Relaxed structures from a DFT study of Sn on Ta's site at the 1/2⟨111⟩ edge dislocation in Ta (Im-3m)

They can include metastable forms and reference structures, such as a clean host or a free molecule. Learned potentials proposed many of the starting structures, and made any amorphous part.

The defect in the dipole's cell (SnTa413), relaxed in PBEsol with the first 230 atoms held:
414
Lattice="32.7401 0 0 0.522 27.8847 -2.6796 0 0 8.0389" pbc="T T T"
Ta 11.855 17.828 -1.352
Ta 14.636 17.769 -1.359
Ta 6.124 22.392 -1.351
Ta 14.77 22.425 -1.352
Ta 9.01 22.459 -1.354
Ta 11.891 22.471 -1.352
Ta 20.839 26.683 -1.354
Ta 3.021 26.77 -1.357
Ta 6.016 26.922 -1.368
Ta 8.977 27.024 -1.365
Ta 6.289 17.736 -1.341
Ta 9.064 17.816 -1.35
Ta 17.841 26.846 -1.341
Ta 11.919 27.045 -1.347
Ta 14.866 26.98 -1.337
Ta 6.184 5.792 -0.051
Ta 9.29 5.956 -0.074
Ta 5.526 10.532 -0.064
Ta 8.22 10.731 -0.057
Ta 27.271 0.84 -0.009
Ta 24.329 0.877 -0.025
Ta 30.217 0.892 0.003
Ta 0.45 1.016 0.001
Ta 21.366 0.99 -0.026
Ta 18.372 1.148 -0.014
Ta 3.452 1.175 -0.011
Ta 6.456 1.334 -0.024
Ta 15.372 1.312 -0.002
Ta 9.433 1.44 -0.022
Ta 12.394 1.43 0
Ta 24.4 5.441 -0.013
Ta 27.278 5.415 -0.011
Ta 30.16 5.448 -0.01
Ta 0.31 5.53 -0.017
Ta 21.514 5.519 -0.007
Ta 3.221 5.647 -0.031
Ta 18.609 5.633 0.006
Ta 15.654 5.775 0.022
Ta 16.301 10.52 0.037
Ta 13.612 10.721 0.035
Ta 10.917 10.816 -0.008
Ta 8.166 15.443 -0.017
Ta 13.68 15.44 -0.005
Ta 10.923 15.487 -0.01
Ta 8.097 20.133 -0.005
Ta 13.757 20.134 -0.019
Ta 10.927 20.164 -0.012
Ta 5.075 24.625 -0.025
Ta 16.786 24.638 0.001
Ta 8.014 24.724 -0.022
Ta 13.852 24.733 -0.004
Ta 10.933 24.766 -0.014
Ta 12.561 5.95 0.053
Ta 7.46 8.271 1.176
Ta 10.058 8.4 1.231
Ta 26.304 3.124 1.326
Ta 29.222 3.143 1.336
Ta 23.382 3.18 1.318
Ta 32.152 3.226 1.341
Ta 20.44 3.291 1.316
Ta 2.375 3.358 1.334
Ta 17.459 3.445 1.331
Ta 5.379 3.523 1.317
Ta 14.437 3.62 1.349
Ta 8.407 3.675 1.308
Ta 11.422 3.705 1.332
Ta 2.052 7.918 1.29
Ta 4.8 8.064 1.252
Ta 7.261 13.045 1.297
Ta 10 13.134 1.318
Ta 15.557 17.735 1.316
Ta 7.211 17.77 1.335
Ta 9.994 17.827 1.328
Ta 12.784 17.816 1.326
Ta 7.087 22.419 1.327
Ta 15.732 22.398 1.326
Ta 9.971 22.469 1.326
Ta 12.85 22.462 1.329
Ta 1.018 26.662 1.331
Ta 4.022 26.824 1.318
Ta 18.84 26.792 1.334
Ta 15.854 26.941 1.343
Ta 7.006 26.964 1.311
Ta 9.959 27.041 1.319
Ta 12.899 27.032 1.338
Ta 17.931 8 1.388
Ta 15.235 8.176 1.435
Ta 15.479 12.982 1.357
Ta 12.756 13.113 1.352
Ta 12.629 8.385 1.503
Ta 4.202 5.692 2.644
Ta 7.202 5.856 2.614
Ta 10.363 5.958 2.646
Ta 6.424 10.602 2.617
Ta 9.121 10.777 2.63
Ta 28.251 0.848 2.677
Ta 22.357 0.944 2.652
Ta 25.311 0.855 2.658
Ta 31.204 0.927 2.684
Ta 1.449 1.067 2.677
Ta 19.371 1.094 2.661
Ta 4.454 1.229 2.664
Ta 16.371 1.258 2.674
Ta 7.45 1.376 2.654
Ta 13.385 1.398 2.68
Ta 10.42 1.453 2.664
Ta 25.359 5.426 2.667
Ta 28.238 5.42 2.67
Ta 22.477 5.488 2.669
Ta 31.122 5.47 2.668
Ta 1.277 5.566 2.659
Ta 19.581 5.592 2.681
Ta 16.645 5.724 2.694
Ta 13.601 5.907 2.734
Ta 17.199 10.456 2.713
Ta 14.51 10.66 2.716
Ta 11.815 10.803 2.696
Ta 6.336 15.366 2.664
Ta 14.595 15.405 2.675
Ta 9.084 15.467 2.664
Ta 11.843 15.481 2.672
Ta 6.216 20.083 2.682
Ta 9.04 20.15 2.671
Ta 14.699 20.112 2.657
Ta 11.871 20.161 2.666
Ta 17.771 24.595 2.679
Ta 6.058 24.664 2.655
Ta 8.988 24.746 2.66
Ta 14.828 24.707 2.678
Ta 11.906 24.763 2.67
Ta 8.321 8.349 3.827
Ta 5.696 8.124 3.917
Ta 27.276 3.122 4.009
Ta 21.424 3.248 3.995
Ta 24.357 3.154 4
Ta 30.196 3.165 4.017
Ta 0.395 3.265 4.02
Ta 3.371 3.411 4.008
Ta 18.457 3.39 4.005
Ta 6.389 3.582 3.99
Ta 15.448 3.561 4.022
Ta 9.412 3.696 3.997
Ta 12.428 3.689 4.02
Ta 2.975 7.963 3.957
Ta 10.906 8.393 4.021
Ta 5.456 12.93 3.983
Ta 16.379 12.921 4.033
Ta 8.17 13.087 3.979
Ta 10.92 13.139 4.009
Ta 13.668 13.081 4.038
Ta 8.136 17.797 4.011
Ta 10.925 17.831 4.008
Ta 13.711 17.797 4.004
Ta 5.159 22.36 4.012
Ta 8.049 22.442 4.005
Ta 13.809 22.446 4.009
Ta 16.695 22.367 4.003
Ta 10.931 22.473 4.006
Ta 2.019 26.716 4.007
Ta 19.839 26.737 4.01
Ta 5.021 26.875 3.994
Ta 16.845 26.896 4.022
Ta 7.993 26.998 3.992
Ta 10.939 27.048 4.005
Ta 13.882 27.01 4.021
Ta 18.849 7.953 4.055
Ta 16.126 8.109 4.093
Ta 13.497 8.335 4.184
Ta 26.291 0.843 5.343
Ta 23.344 0.906 5.332
Ta 20.37 1.039 5.337
Ta 17.372 1.202 5.349
Ta 5.456 1.284 5.339
Ta 8.444 1.413 5.335
Ta 26.318 5.417 5.347
Ta 29.198 5.43 5.35
Ta 23.439 5.462 5.347
Ta 32.085 5.498 5.346
Ta 2.246 5.605 5.333
Ta 5.189 5.74 5.317
Ta 8.249 5.922 5.276
Ta 4.627 10.466 5.299
Ta 7.32 10.672 5.3
Ta 10.018 10.806 5.327
Ta 7.25 15.409 5.342
Ta 10.004 15.482 5.346
Ta 12.814 20.15 5.343
Ta 15.638 20.085 5.333
Ta 9.983 20.16 5.349
Ta 4.088 24.581 5.337
Ta 7.038 24.697 5.336
Ta 9.961 24.76 5.342
Ta 29.233 0.866 5.36
Ta 32.195 0.968 5.363
Ta 2.45 1.121 5.352
Ta 11.407 1.449 5.353
Ta 14.378 1.357 5.36
Ta 20.549 5.554 5.356
Ta 17.63 5.677 5.368
Ta 14.644 5.837 5.394
Ta 11.507 5.959 5.377
Ta 15.404 10.589 5.397
Ta 12.712 10.77 5.39
Ta 15.508 15.362 5.352
Ta 12.762 15.465 5.354
Ta 7.156 20.11 5.358
Ta 15.805 24.675 5.359
Ta 12.879 24.753 5.352
Ta 9.189 8.391 6.52
Ta 3.892 8.011 6.624
Ta 6.586 8.191 6.572
Ta 25.331 3.135 6.682
Ta 28.249 3.129 6.692
Ta 22.405 3.211 6.675
Ta 31.172 3.193 6.699
Ta 1.382 3.31 6.697
Ta 19.451 3.338 6.679
Ta 4.373 3.466 6.682
Ta 16.456 3.501 6.696
Ta 7.401 3.637 6.664
Ta 10.419 3.708 6.684
Ta 13.432 3.663 6.708
Ta 19.771 7.909 6.722
Ta 6.357 12.991 6.659
Ta 14.575 13.037 6.719
Ta 9.083 13.117 6.666
Ta 11.839 13.132 6.7
Ta 17.023 8.051 6.76
Ta 14.357 8.252 6.83
Ta 11.758 8.401 6.805
Ta 25.5 17.126 -1.447
Ta 22.807 17.292 -1.412
Ta 20.103 17.487 -1.393
Ta 17.385 17.65 -1.374
Ta 23.574 22.045 -1.407
Ta 26.724 21.952 -1.375
Ta 20.579 22.209 -1.377
Ta 17.659 22.334 -1.361
Ta 26.803 26.441 -1.359
Ta 23.832 26.529 -1.364
Ta 28.215 17.091 -1.257
Ta 30.893 17.229 -1.301
Ta 0.844 17.425 -1.288
Ta 3.549 17.599 -1.319
Ta 29.957 21.976 -1.266
Ta 33.017 22.152 -1.315
Ta 3.223 22.286 -1.335
Ta 29.769 26.481 -1.339
Ta 32.756 26.608 -1.342
Ta 24.71 19.543 -0.195
Ta 22.077 19.776 -0.109
Ta 19.355 19.932 -0.064
Ta 24.493 10.087 -0.01
Ta 27.282 10.054 -0.012
Ta 30.071 10.09 -0.014
Ta 21.729 10.192 0.001
Ta 32.837 10.197 -0.026
Ta 2.827 10.345 -0.047
Ta 18.998 10.336 0.02
Ta 27.287 14.737 -0.012
Ta 24.548 14.817 -0.042
Ta 30.025 14.815 0.017
Ta 21.828 14.963 -0.044
Ta 32.747 14.961 0.019
Ta 2.711 15.144 0.004
Ta 19.126 15.143 -0.029
Ta 5.427 15.315 -0.012
Ta 16.415 15.311 -0.011
Ta 27.295 19.512 -0.015
Ta 2.494 19.927 0.042
Ta 5.28 20.052 0.008
Ta 16.572 20.054 -0.031
Ta 25.782 24.21 -0.021
Ta 28.802 24.205 -0.001
Ta 22.763 24.324 -0.031
Ta 31.825 24.31 0.01
Ta 2.101 24.48 -0.01
Ta 19.753 24.496 -0.011
Ta 32.51 19.77 0.088
Ta 29.878 19.536 0.174
Ta 26.362 17.091 1.231
Ta 24.621 21.984 1.247
Ta 26.335 7.722 1.33
Ta 29.169 7.737 1.322
Ta 23.508 7.774 1.338
Ta 31.995 7.804 1.315
Ta 26.366 12.409 1.331
Ta 29.135 12.386 1.315
Ta 23.606 12.479 1.313
Ta 31.876 12.524 1.336
Ta 20.884 12.627 1.328
Ta 1.854 12.684 1.321
Ta 18.179 12.796 1.343
Ta 4.557 12.867 1.309
Ta 23.687 17.232 1.278
Ta 20.999 17.427 1.267
Ta 18.297 17.601 1.297
Ta 21.569 22.162 1.296
Ta 4.194 22.325 1.338
Ta 18.629 22.295 1.312
Ta 27.79 26.44 1.334
Ta 24.824 26.491 1.316
Ta 30.762 26.515 1.341
Ta 21.839 26.627 1.321
Ta 20.699 7.868 1.351
Ta 29.077 17.124 1.422
Ta 31.775 17.289 1.391
Ta 1.742 17.484 1.371
Ta 4.46 17.65 1.35
Ta 27.849 21.951 1.351
Ta 31.009 22.036 1.387
Ta 1.27 22.199 1.356
Ta 25.561 19.514 2.485
Ta 22.964 19.704 2.55
Ta 1.013 10.24 2.648
Ta 3.729 10.403 2.625
Ta 28.229 14.672 2.641
Ta 25.454 14.782 2.65
Ta 22.736 14.906 2.634
Ta 20.025 15.08 2.643
Ta 20.271 19.891 2.598
Ta 17.504 20.018 2.641
Ta 23.769 24.267 2.645
Ta 25.42 10.066 2.668
Ta 28.212 10.052 2.671
Ta 30.997 10.12 2.665
Ta 22.647 10.151 2.677
Ta 19.904 10.284 2.692
Ta 30.946 14.847 2.701
Ta 0.917 15.015 2.689
Ta 3.616 15.204 2.679
Ta 17.319 15.258 2.663
Ta 0.678 19.833 2.745
Ta 3.42 19.973 2.706
Ta 26.786 24.192 2.667
Ta 29.808 24.217 2.691
Ta 20.754 24.441 2.662
Ta 32.836 24.37 2.682
Ta 3.097 24.533 2.663
Ta 28.163 19.52 2.772
Ta 30.754 19.619 2.828
Ta 24.508 17.173 3.943
Ta 25.638 21.933 3.946
Ta 27.28 7.72 4.007
Ta 0.189 7.841 3.99
Ta 21.633 7.834 4.024
Ta 24.449 7.751 4.015
Ta 30.113 7.754 4
Ta 24.527 12.449 3.995
Ta 27.283 12.38 4.006
Ta 30.04 12.45 4.018
Ta 21.789 12.572 4.001
Ta 32.78 12.575 4.012
Ta 2.755 12.743 3.997
Ta 19.079 12.738 4.017
Sn 27.288 17.012 4.006
Ta 21.856 17.365 3.953
Ta 2.652 17.545 4.048
Ta 19.193 17.547 3.969
Ta 5.373 17.696 4.025
Ta 16.472 17.695 3.99
Ta 22.553 22.11 3.97
Ta 2.251 22.245 4.03
Ta 19.599 22.255 3.986
Ta 28.779 26.449 4.019
Ta 25.815 26.456 3.996
Ta 22.838 26.574 3.997
Ta 31.756 26.558 4.02
Ta 30.07 17.172 4.072
Ta 32.725 17.362 4.064
Ta 28.942 21.931 4.07
Ta 32.032 22.101 4.05
Ta 26.425 19.521 5.241
Ta 23.833 19.625 5.191
Ta 23.569 10.117 5.35
Ta 26.352 10.051 5.344
Ta 29.145 10.068 5.347
Ta 31.92 10.155 5.337
Ta 1.921 10.291 5.32
Ta 23.629 14.849 5.313
Ta 20.918 15.015 5.325
Ta 18.222 15.202 5.337
Ta 21.17 19.84 5.272
Ta 18.43 19.977 5.311
Ta 24.778 24.225 5.327
Ta 27.798 24.189 5.349
Ta 21.755 24.385 5.336
Ta 20.813 10.234 5.365
Ta 18.097 10.394 5.388
Ta 26.344 14.671 5.373
Ta 29.118 14.781 5.364
Ta 31.838 14.904 5.38
Ta 1.81 15.08 5.371
Ta 4.521 15.262 5.353
Ta 1.577 19.885 5.419
Ta 4.347 20.014 5.376
Ta 30.817 24.257 5.373
Ta 1.098 24.425 5.356
Ta 18.76 24.548 5.354
Ta 29.025 19.514 5.531
Ta 31.622 19.697 5.469
Ta 25.392 7.735 6.693
Ta 28.226 7.724 6.684
Ta 22.567 7.799 6.7
Ta 31.053 7.778 6.677
Ta 1.124 7.876 6.661
Ta 25.431 12.386 6.697
Ta 28.201 12.408 6.681
Ta 22.692 12.523 6.678
Ta 30.962 12.479 6.701
Ta 0.947 12.631 6.685
Ta 19.978 12.679 6.692
Ta 3.656 12.803 6.672
Ta 17.278 12.858 6.707

The defect in the dipole's cell (SnTa413), relaxed in PBEsol with the first 232 atoms held:
414
Lattice="32.7401 0 0 0.522 27.8847 -2.6796 0 0 8.0389" pbc="T T T"
Ta 25.494 17.116 -1.394
Ta 26.711 21.93 -1.378
Ta 26.803 26.438 -1.357
Ta 23.833 26.528 -1.364
Ta 3.021 26.77 -1.357
Ta 28.187 17.083 -1.33
Ta 30.885 17.22 -1.304
Ta 0.838 17.426 -1.303
Ta 29.965 21.97 -1.281
Ta 33.022 22.151 -1.322
Ta 29.767 26.477 -1.339
Ta 32.755 26.607 -1.344
Ta 24.707 19.549 -0.19
Ta 6.184 5.792 -0.051
Ta 9.29 5.956 -0.074
Ta 5.526 10.532 -0.064
Ta 27.271 0.84 -0.009
Ta 24.329 0.877 -0.025
Ta 30.217 0.892 0.003
Ta 0.45 1.016 0.001
Ta 21.366 0.99 -0.026
Ta 3.452 1.175 -0.011
Ta 24.4 5.441 -0.013
Ta 27.278 5.415 -0.011
Ta 30.16 5.448 -0.01
Ta 0.31 5.53 -0.017
Ta 21.514 5.519 -0.007
Ta 3.221 5.647 -0.031
Ta 18.609 5.633 0.006
Ta 15.654 5.775 0.022
Ta 24.496 10.09 -0.008
Ta 27.282 10.057 -0.012
Ta 30.071 10.093 -0.016
Ta 21.73 10.191 0.004
Ta 32.836 10.195 -0.029
Ta 2.827 10.346 -0.049
Ta 18.999 10.337 0.022
Ta 27.287 14.749 -0.013
Ta 24.538 14.805 -0.042
Ta 30.036 14.803 0.017
Ta 32.749 14.962 0.012
Ta 27.296 19.495 -0.019
Ta 25.784 24.198 -0.024
Ta 28.8 24.193 -0.001
Ta 31.823 24.31 0.005
Ta 2.1 24.481 -0.013
Ta 12.561 5.95 0.053
Ta 32.509 19.768 0.077
Ta 29.882 19.544 0.167
Ta 7.46 8.271 1.176
Ta 10.058 8.4 1.231
Ta 26.304 3.124 1.326
Ta 29.222 3.143 1.336
Ta 23.382 3.18 1.318
Ta 32.152 3.226 1.341
Ta 20.44 3.291 1.316
Ta 2.375 3.358 1.334
Ta 17.459 3.445 1.331
Ta 5.379 3.523 1.317
Ta 14.437 3.62 1.349
Ta 8.407 3.675 1.308
Ta 11.422 3.705 1.332
Ta 26.337 7.727 1.329
Ta 29.168 7.74 1.324
Ta 23.509 7.775 1.338
Ta 31.992 7.807 1.313
Ta 2.052 7.918 1.29
Ta 4.8 8.064 1.252
Ta 26.363 12.407 1.323
Ta 29.122 12.422 1.332
Ta 23.611 12.481 1.321
Ta 31.87 12.525 1.331
Ta 1.853 12.686 1.319
Ta 26.391 17.084 1.301
Ta 24.613 21.978 1.26
Ta 27.791 26.436 1.332
Ta 24.826 26.488 1.315
Ta 30.761 26.514 1.341
Ta 1.018 26.662 1.331
Ta 20.7 7.869 1.353
Ta 17.931 8 1.388
Ta 15.235 8.176 1.435
Ta 29.084 17.113 1.366
Ta 31.781 17.29 1.379
Ta 1.737 17.488 1.371
Ta 27.856 21.93 1.352
Ta 31.011 22.037 1.38
Ta 1.268 22.199 1.351
Ta 12.629 8.385 1.503
Ta 25.575 19.501 2.494
Ta 4.202 5.692 2.644
Ta 7.202 5.856 2.614
Ta 10.363 5.958 2.646
Ta 1.011 10.242 2.645
Ta 3.728 10.404 2.624
Ta 6.424 10.602 2.617
Ta 25.45 14.774 2.645
Ta 23.775 24.265 2.647
Ta 28.251 0.848 2.677
Ta 22.357 0.944 2.652
Ta 25.311 0.855 2.658
Ta 31.204 0.927 2.684
Ta 1.449 1.067 2.677
Ta 4.454 1.229 2.664
Ta 25.359 5.426 2.667
Ta 28.238 5.42 2.67
Ta 22.477 5.488 2.669
Ta 31.122 5.47 2.668
Ta 1.277 5.566 2.659
Ta 19.581 5.592 2.681
Ta 16.645 5.724 2.694
Ta 13.601 5.907 2.734
Ta 25.423 10.071 2.669
Ta 28.213 10.061 2.667
Ta 30.996 10.12 2.661
Ta 22.649 10.151 2.679
Ta 19.905 10.285 2.695
Ta 28.207 14.755 2.678
Ta 30.944 14.846 2.698
Ta 0.909 15.026 2.688
Ta 0.666 19.828 2.743
Ta 26.79 24.183 2.664
Ta 29.805 24.215 2.688
Ta 32.833 24.369 2.678
Ta 28.145 19.488 2.77
Ta 30.743 19.623 2.818
Ta 8.321 8.349 3.827
Ta 5.696 8.124 3.917
Ta 25.653 21.937 3.944
Ta 27.276 3.122 4.009
Ta 21.424 3.248 3.995
Ta 24.357 3.154 4
Ta 30.196 3.165 4.017
Ta 0.395 3.265 4.02
Ta 3.371 3.411 4.008
Ta 18.457 3.39 4.005
Ta 6.389 3.582 3.99
Ta 15.448 3.561 4.022
Ta 9.412 3.696 3.997
Ta 12.428 3.689 4.02
Ta 27.281 7.724 4.008
Ta 0.189 7.84 3.988
Ta 21.633 7.833 4.026
Ta 24.45 7.754 4.015
Ta 30.111 7.757 4.001
Ta 2.975 7.963 3.957
Ta 10.906 8.393 4.021
Ta 24.526 12.447 4
Ta 27.283 12.402 4.006
Ta 30.04 12.447 4.013
Ta 21.789 12.573 4.006
Ta 32.78 12.575 4.008
Ta 2.755 12.745 3.994
Ta 27.288 17.072 4.005
Ta 24.593 17.164 3.961
Ta 32.027 22.1 4.046
Ta 28.777 26.449 4.018
Ta 25.816 26.456 3.996
Ta 22.84 26.574 3.997
Ta 31.755 26.557 4.019
Ta 2.019 26.716 4.007
Ta 18.849 7.953 4.055
Ta 16.126 8.109 4.093
Ta 29.986 17.161 4.052
Ta 32.679 17.36 4.059
Ta 28.924 21.933 4.071
Ta 13.497 8.335 4.184
Ta 26.445 19.487 5.234
Ta 26.291 0.843 5.343
Ta 23.344 0.906 5.332
Ta 20.37 1.039 5.337
Ta 26.318 5.417 5.347
Ta 29.198 5.43 5.35
Ta 23.439 5.462 5.347
Ta 32.085 5.498 5.346
Ta 2.246 5.605 5.333
Ta 5.189 5.74 5.317
Ta 8.249 5.922 5.276
Ta 26.352 10.06 5.348
Ta 29.143 10.073 5.346
Ta 31.918 10.155 5.336
Ta 1.921 10.292 5.318
Ta 4.627 10.466 5.299
Ta 23.631 14.848 5.316
Ta 26.367 14.756 5.335
Ta 24.78 24.224 5.327
Ta 29.233 0.866 5.36
Ta 32.195 0.968 5.363
Ta 2.45 1.121 5.352
Ta 20.549 5.554 5.356
Ta 17.63 5.677 5.368
Ta 14.644 5.837 5.394
Ta 11.507 5.959 5.377
Ta 23.571 10.117 5.355
Ta 20.815 10.236 5.369
Ta 29.124 14.773 5.369
Ta 31.848 14.901 5.376
Ta 1.809 15.088 5.364
Ta 27.793 24.181 5.35
Ta 30.811 24.254 5.37
Ta 1.099 24.425 5.352
Ta 29.014 19.499 5.517
Ta 31.619 19.701 5.46
Ta 9.189 8.391 6.52
Ta 3.892 8.011 6.624
Ta 6.586 8.191 6.572
Ta 25.331 3.135 6.682
Ta 28.249 3.129 6.692
Ta 22.405 3.211 6.675
Ta 31.172 3.193 6.699
Ta 1.382 3.31 6.697
Ta 19.451 3.338 6.679
Ta 4.373 3.466 6.682
Ta 16.456 3.501 6.696
Ta 7.401 3.637 6.664
Ta 10.419 3.708 6.684
Ta 13.432 3.663 6.708
Ta 25.393 7.737 6.691
Ta 28.225 7.728 6.686
Ta 22.569 7.802 6.701
Ta 31.052 7.78 6.677
Ta 1.123 7.877 6.66
Ta 19.771 7.909 6.722
Ta 25.444 12.422 6.681
Ta 28.203 12.407 6.689
Ta 22.698 12.524 6.682
Ta 30.956 12.482 6.692
Ta 0.948 12.629 6.683
Ta 3.656 12.804 6.67
Ta 17.023 8.051 6.76
Ta 14.357 8.252 6.83
Ta 11.758 8.401 6.805
Ta 22.803 17.294 -1.401
Ta 20.108 17.488 -1.391
Ta 17.384 17.649 -1.372
Ta 14.639 17.767 -1.359
Ta 23.57 22.047 -1.399
Ta 20.575 22.21 -1.371
Ta 17.653 22.328 -1.361
Ta 20.84 26.683 -1.353
Ta 6.013 26.923 -1.369
Ta 8.975 27.023 -1.368
Ta 11.919 27.054 -1.351
Ta 3.541 17.598 -1.322
Ta 6.283 17.73 -1.339
Ta 9.059 17.807 -1.346
Ta 11.832 17.757 -1.319
Ta 3.222 22.287 -1.337
Ta 6.121 22.396 -1.347
Ta 14.769 22.427 -1.349
Ta 9.006 22.462 -1.349
Ta 11.868 22.542 -1.315
Ta 17.843 26.846 -1.341
Ta 14.868 26.985 -1.336
Ta 8.218 10.728 -0.056
Ta 22.081 19.774 -0.097
Ta 19.36 19.931 -0.054
Ta 18.372 1.147 -0.013
Ta 6.457 1.333 -0.025
Ta 15.373 1.313 -0.002
Ta 9.432 1.442 -0.023
Ta 12.394 1.434 0
Ta 16.302 10.52 0.038
Ta 13.612 10.718 0.034
Ta 10.916 10.815 -0.007
Ta 21.826 14.964 -0.037
Ta 2.709 15.147 0.001
Ta 19.128 15.146 -0.026
Ta 5.422 15.315 -0.012
Ta 16.422 15.307 -0.006
Ta 8.159 15.442 -0.018
Ta 13.678 15.442 -0.011
Ta 10.913 15.456 0.004
Ta 2.49 19.928 0.038
Ta 16.583 20.049 -0.036
Ta 5.279 20.051 0.009
Ta 8.1 20.13 -0.009
Ta 10.922 20.158 -0.04
Ta 22.763 24.323 -0.026
Ta 19.756 24.496 -0.008
Ta 5.074 24.626 -0.024
Ta 16.795 24.644 0.007
Ta 8.01 24.725 -0.021
Ta 13.851 24.729 -0.012
Ta 10.921 24.794 0.001
Ta 13.784 20.132 0.063
Ta 20.884 12.625 1.331
Ta 18.18 12.798 1.345
Ta 4.555 12.865 1.307
Ta 7.26 13.045 1.298
Ta 9.998 13.131 1.318
Ta 12.756 13.114 1.35
Ta 23.697 17.223 1.28
Ta 21.009 17.428 1.283
Ta 4.453 17.648 1.35
Ta 18.303 17.598 1.301
Ta 15.552 17.738 1.316
Ta 7.209 17.767 1.335
Ta 10 17.828 1.331
Ta 12.785 17.806 1.327
Ta 21.565 22.161 1.302
Ta 4.191 22.325 1.336
Ta 18.627 22.294 1.314
Ta 7.088 22.419 1.329
Ta 15.723 22.394 1.328
Ta 9.979 22.463 1.326
Ta 12.85 22.466 1.329
Ta 21.842 26.627 1.322
Ta 4.021 26.825 1.319
Ta 18.843 26.794 1.334
Ta 15.855 26.946 1.342
Ta 7.004 26.966 1.312
Ta 9.958 27.043 1.32
Ta 12.9 27.03 1.339
Ta 15.479 12.981 1.357
Ta 9.121 10.776 2.63
Ta 22.729 14.902 2.639
Ta 20.03 15.085 2.649
Ta 22.972 19.709 2.559
Ta 20.274 19.886 2.605
Ta 17.503 20.015 2.648
Ta 11.843 20.158 2.583
Ta 19.373 1.095 2.662
Ta 16.374 1.26 2.674
Ta 7.448 1.379 2.654
Ta 13.386 1.401 2.68
Ta 10.419 1.455 2.665
Ta 17.201 10.454 2.713
Ta 14.51 10.659 2.714
Ta 11.815 10.799 2.696
Ta 3.613 15.205 2.677
Ta 17.329 15.259 2.667
Ta 6.334 15.365 2.666
Ta 14.604 15.375 2.66
Ta 9.076 15.46 2.66
Ta 11.844 15.483 2.679
Ta 3.414 19.971 2.704
Ta 6.214 20.082 2.677
Ta 9.029 20.145 2.677
Ta 14.703 20.105 2.687
Ta 20.753 24.441 2.665
Ta 3.098 24.533 2.662
Ta 17.775 24.595 2.679
Ta 6.057 24.665 2.655
Ta 14.84 24.737 2.664
Ta 8.979 24.751 2.654
Ta 11.906 24.758 2.677
Ta 19.081 12.738 4.021
Ta 5.455 12.93 3.983
Ta 16.38 12.922 4.034
Ta 8.169 13.084 3.981
Ta 10.918 13.134 4.01
Ta 13.667 13.075 4.039
Ta 21.908 17.364 3.959
Ta 2.637 17.545 4.044
Ta 19.213 17.543 3.971
Ta 5.37 17.692 4.022
Ta 13.731 17.728 3.973
Ta 16.481 17.688 3.99
Ta 8.143 17.795 4.011
Ta 10.922 17.827 4.01
Ta 22.559 22.111 3.973
Ta 2.248 22.243 4.026
Ta 19.602 22.256 3.987
Ta 5.163 22.363 4.01
Ta 8.057 22.438 4.006
Ta 16.699 22.37 4
Ta 10.935 22.472 4.007
Ta 13.837 22.518 3.975
Ta 19.842 26.738 4.011
Ta 5.02 26.876 3.995
Ta 16.848 26.896 4.026
Ta 7.992 26.998 3.994
Ta 13.881 27.02 4.025
Ta 10.937 27.052 4.005
Ta 23.849 19.631 5.202
Ta 17.375 1.205 5.35
Ta 5.455 1.285 5.339
Ta 8.442 1.415 5.334
Ta 7.32 10.672 5.3
Ta 10.019 10.804 5.327
Ta 20.927 15.026 5.327
Ta 18.226 15.203 5.34
Ta 7.249 15.408 5.341
Ta 10.006 15.482 5.346
Ta 21.189 19.835 5.275
Ta 18.467 19.973 5.314
Sn 12.81 20.147 5.342
Ta 15.716 20.082 5.334
Ta 9.901 20.158 5.35
Ta 21.756 24.384 5.34
Ta 4.088 24.582 5.337
Ta 7.039 24.696 5.335
Ta 9.965 24.754 5.339
Ta 14.379 1.36 5.358
Ta 11.407 1.452 5.354
Ta 18.097 10.395 5.388
Ta 15.405 10.588 5.397
Ta 12.712 10.767 5.389
Ta 4.516 15.262 5.351
Ta 15.506 15.363 5.351
Ta 12.763 15.453 5.354
Ta 1.573 19.88 5.41
Ta 4.341 20.014 5.375
Ta 7.122 20.107 5.357
Ta 18.759 24.547 5.357
Ta 15.801 24.671 5.362
Ta 12.879 24.759 5.352
Ta 19.981 12.682 6.695
Ta 17.28 12.856 6.707
Ta 6.355 12.989 6.658
Ta 14.577 13.034 6.717
Ta 9.081 13.116 6.664
Ta 11.839 13.125 6.697
